Relaxed surfaces of Sb8Te3 (R-3m)

Miller indices refer to the conventional cell with roughly a = 4.4 Å, c = 64.8 Å. A slab's termination, or an adsorbate's site, needn't be the most stable one. Unless it was free, the lattice is the bulk crystal's, which may come from another functional.

A (1 1 -2 21) slab (96 Sb and 36 Te atoms), relaxed in r2SCAN+D4 with the first 50 atoms held:
132
Lattice="14.9378 0 0 -1.2448 26.4452 0 0 0 24.9028" pbc="T T F"
Sb 0 5.132 10.707
Sb 7.469 5.132 10.707
Sb 6.224 16.391 10.655
Sb 13.693 16.391 10.655
Te 6.224 23.984 10.681
Te 13.693 23.984 10.681
Te 6.224 1.765 10.992
Te 13.693 1.765 10.992
Sb 6.224 9.526 11.135
Sb 13.693 9.526 11.135
Sb 4.979 21.146 11.334
Sb 12.448 21.146 11.334
Sb 4.979 6.378 11.573
Sb 12.448 6.378 11.573
Sb 4.979 13.915 11.56
Sb 12.448 13.915 11.56
Sb 3.734 25.592 11.799
Sb 11.203 25.592 11.799
Sb 3.734 10.766 11.997
Sb 11.203 10.766 11.997
Te 3.734 18.528 12.14
Te 11.203 18.528 12.14
Sb 2.49 15.161 12.425
Sb 9.959 15.161 12.425
Sb 3.734 3.902 12.477
Sb 11.203 3.902 12.477
Te 2.49 22.754 12.451
Te 9.959 22.754 12.451
Te 2.49 0.534 12.763
Te 9.959 0.534 12.763
Sb 2.49 8.296 12.906
Sb 9.959 8.296 12.906
Sb 1.245 19.915 13.104
Sb 8.714 19.915 13.104
Sb 1.245 5.147 13.343
Sb 8.714 5.147 13.343
Sb 1.245 12.684 13.33
Sb 8.714 12.684 13.33
Sb 0 24.362 13.569
Sb 7.469 24.362 13.569
Sb 0 9.536 13.767
Sb 7.469 9.536 13.767
Te 0 17.298 13.911
Te 7.469 17.298 13.911
Sb 0 2.671 14.248
Sb 7.469 2.671 14.248
Sb 6.224 13.93 14.196
Sb 13.693 13.93 14.196
Te 6.224 21.523 14.222
Te 13.693 21.523 14.222
Te 0.249 0.146 7.171
Sb 7.651 7.796 7.349
Sb 0.116 7.627 7.366
Sb 13.742 11.904 7.714
Sb 6.309 11.978 7.708
Te 6.756 5.044 7.821
Te 14.298 4.964 7.777
Sb 4.833 23.898 7.978
Sb 12.602 24.25 8.008
Sb 4.93 16.289 8.161
Sb 12.347 16.294 8.202
Sb 5.337 9.164 8.318
Sb 12.348 1.773 8.408
Sb 5.209 2.194 8.405
Sb 12.728 9.02 8.36
Te 3.771 21.365 8.426
Te 10.059 25.513 8.533
Te 11.282 21.086 8.749
Sb 11.532 13.328 8.786
Sb 4.072 13.373 8.805
Te 2.74 3.358 8.935
Sb 3.845 6.407 8.959
Sb 11.272 6.374 8.981
Te 2.62 25.353 8.961
Te 9.925 2.998 9.059
Sb 2.686 17.672 9.191
Sb 2.479 10.717 9.414
Sb 9.942 10.701 9.411
Sb 10.195 17.678 9.423
Sb 8.821 22.315 9.6
Sb 1.32 22.558 9.574
Sb 1.214 0.805 9.732
Sb 1.261 15.22 9.839
Sb 8.625 0.499 9.915
Sb 1.44 7.657 9.932
Sb 8.897 7.672 9.908
Sb 8.705 15.171 9.861
Sb 0.1 12.015 10.232
Sb 7.581 12.023 10.242
Te 7.434 19.844 10.283
Te 0.094 19.867 10.464
Te 12.354 25.64 14.439
Te 5.014 25.664 14.62
Sb 6.112 7.039 14.661
Sb 13.593 7.047 14.671
Sb 4.988 3.891 15.042
Sb 4.796 11.39 14.995
Sb 12.253 11.405 14.97
Sb 5.068 18.563 14.987
Sb 12.432 3.842 15.063
Sb 12.479 18.257 15.171
Sb 11.128 22.949 15.329
Sb 3.627 23.193 15.303
Sb 3.498 1.384 15.48
Sb 11.214 8.345 15.489
Sb 3.751 8.361 15.492
Sb 11.007 1.39 15.712
Te 3.768 16.065 15.844
Sb 2.421 12.688 15.922
Sb 9.848 12.655 15.944
Te 9.828 20.154 15.942
Te 10.953 15.704 15.968
Sb 2.161 5.735 16.117
Sb 9.621 5.689 16.098
Te 1.166 24.421 16.154
Te 2.389 19.994 16.37
Sb 0.965 10.042 16.543
Sb 8.484 16.868 16.498
Sb 1.345 17.29 16.495
Te 8.677 24.142 16.477
Sb 8.356 9.899 16.585
Sb 1.346 2.769 16.701
Sb 8.763 2.774 16.742
Sb -0.154 21.258 16.895
Sb 7.615 21.609 16.925
Te 6.937 14.018 17.082
Te -0.605 14.098 17.126
Sb 7.384 7.084 17.195
Sb -0.049 7.158 17.189
Sb 13.577 11.435 17.537
Sb 6.042 11.267 17.554
Te 13.444 18.916 17.731

A (1 1 -2 21) slab (96 Sb and 36 Te atoms), relaxed in r2SCAN+D4 with the first 50 atoms held:
132
Lattice="14.9378 0 0 -1.2448 26.4452 0 0 0 24.9028" pbc="T T F"
Sb 0 5.132 10.707
Sb 7.469 5.132 10.707
Sb 6.224 16.391 10.655
Sb 13.693 16.391 10.655
Te 6.224 23.984 10.681
Te 13.693 23.984 10.681
Te 6.224 1.765 10.992
Te 13.693 1.765 10.992
Sb 6.224 9.526 11.135
Sb 13.693 9.526 11.135
Sb 4.979 21.146 11.334
Sb 12.448 21.146 11.334
Sb 4.979 6.378 11.573
Sb 12.448 6.378 11.573
Sb 4.979 13.915 11.56
Sb 12.448 13.915 11.56
Sb 3.734 25.592 11.799
Sb 11.203 25.592 11.799
Sb 3.734 10.766 11.997
Sb 11.203 10.766 11.997
Te 3.734 18.528 12.14
Te 11.203 18.528 12.14
Sb 2.49 15.161 12.425
Sb 9.959 15.161 12.425
Sb 3.734 3.902 12.477
Sb 11.203 3.902 12.477
Te 2.49 22.754 12.451
Te 9.959 22.754 12.451
Te 2.49 0.534 12.763
Te 9.959 0.534 12.763
Sb 2.49 8.296 12.906
Sb 9.959 8.296 12.906
Sb 1.245 19.915 13.104
Sb 8.714 19.915 13.104
Sb 1.245 5.147 13.343
Sb 8.714 5.147 13.343
Sb 1.245 12.684 13.33
Sb 8.714 12.684 13.33
Sb 0 24.362 13.569
Sb 7.469 24.362 13.569
Sb 0 9.536 13.767
Sb 7.469 9.536 13.767
Te 0 17.298 13.911
Te 7.469 17.298 13.911
Sb 0 2.671 14.248
Sb 7.469 2.671 14.248
Sb 6.224 13.93 14.196
Sb 13.693 13.93 14.196
Te 6.224 21.523 14.222
Te 13.693 21.523 14.222
Te 0.265 0.139 7.213
Sb 7.721 7.887 7.34
Sb 0.115 7.652 7.36
Sb 13.74 11.916 7.716
Sb 6.341 12.04 7.71
Te 14.306 4.988 7.768
Te 6.762 5.094 7.799
Sb 4.764 23.856 7.991
Sb 12.628 24.23 8.031
Sb 4.923 16.219 8.153
Sb 12.344 16.298 8.201
Sb 12.714 9.02 8.348
Sb 5.414 9.259 8.272
Sb 12.357 1.769 8.403
Sb 5.268 2.384 8.383
Te 3.733 21.32 8.454
Te 10.079 25.525 8.542
Sb 11.532 13.349 8.781
Sb 4.068 13.366 8.804
Te 11.283 21.066 8.755
Te 2.82 3.576 8.919
Sb 3.884 6.442 8.928
Sb 11.272 6.399 8.981
Te 2.587 25.328 9.046
Te 9.927 3.002 9.08
Sb 2.668 17.622 9.139
Sb 2.466 10.672 9.415
Sb 9.94 10.71 9.415
Sb 10.186 17.695 9.422
Sb 1.249 22.498 9.543
Sb 8.817 22.295 9.635
Sb 1.236 0.926 9.73
Sb 1.251 15.203 9.839
Sb 1.449 7.655 9.922
Sb 8.892 7.683 9.917
Sb 8.702 15.169 9.863
Sb 8.662 0.521 9.969
Sb 0.1 12.003 10.231
Te 7.395 19.84 10.201
Sb 7.594 12.037 10.272
Te 0.09 19.851 10.449
Te 12.358 25.657 14.454
Sb 6.099 7.025 14.631
Sb 13.593 7.059 14.672
Te 5.053 25.668 14.702
Sb 5.031 18.541 14.934
Sb 4.991 3.893 15.04
Sb 4.801 11.379 14.986
Sb 12.244 11.407 14.981
Sb 12.442 3.859 15.064
Sb 12.457 18.136 15.173
Sb 3.631 23.212 15.268
Sb 11.199 23.01 15.36
Sb 3.507 1.367 15.481
Sb 3.753 8.352 15.488
Sb 11.227 8.39 15.488
Sb 11.025 1.44 15.764
Te 3.766 16.061 15.822
Sb 2.421 12.664 15.921
Te 9.861 20.18 15.857
Sb 9.809 12.621 15.975
Te 10.873 15.486 15.984
Sb 2.161 5.713 16.122
Sb 9.625 5.696 16.099
Te 1.166 24.441 16.148
Te 2.369 19.982 16.361
Te 8.715 24.187 16.449
Sb 8.425 16.678 16.52
Sb 1.336 17.294 16.499
Sb 8.279 9.803 16.63
Sb 0.979 10.042 16.555
Sb 1.349 2.764 16.701
Sb 8.77 2.843 16.75
Sb -0.18 21.278 16.872
Sb 7.684 21.651 16.911
Te 6.931 13.968 17.103
Te -0.613 14.074 17.135
Sb 7.352 7.022 17.192
Sb -0.047 7.146 17.186
Sb 13.578 11.411 17.543
Sb 5.972 11.175 17.563
Te 13.428 18.923 17.69
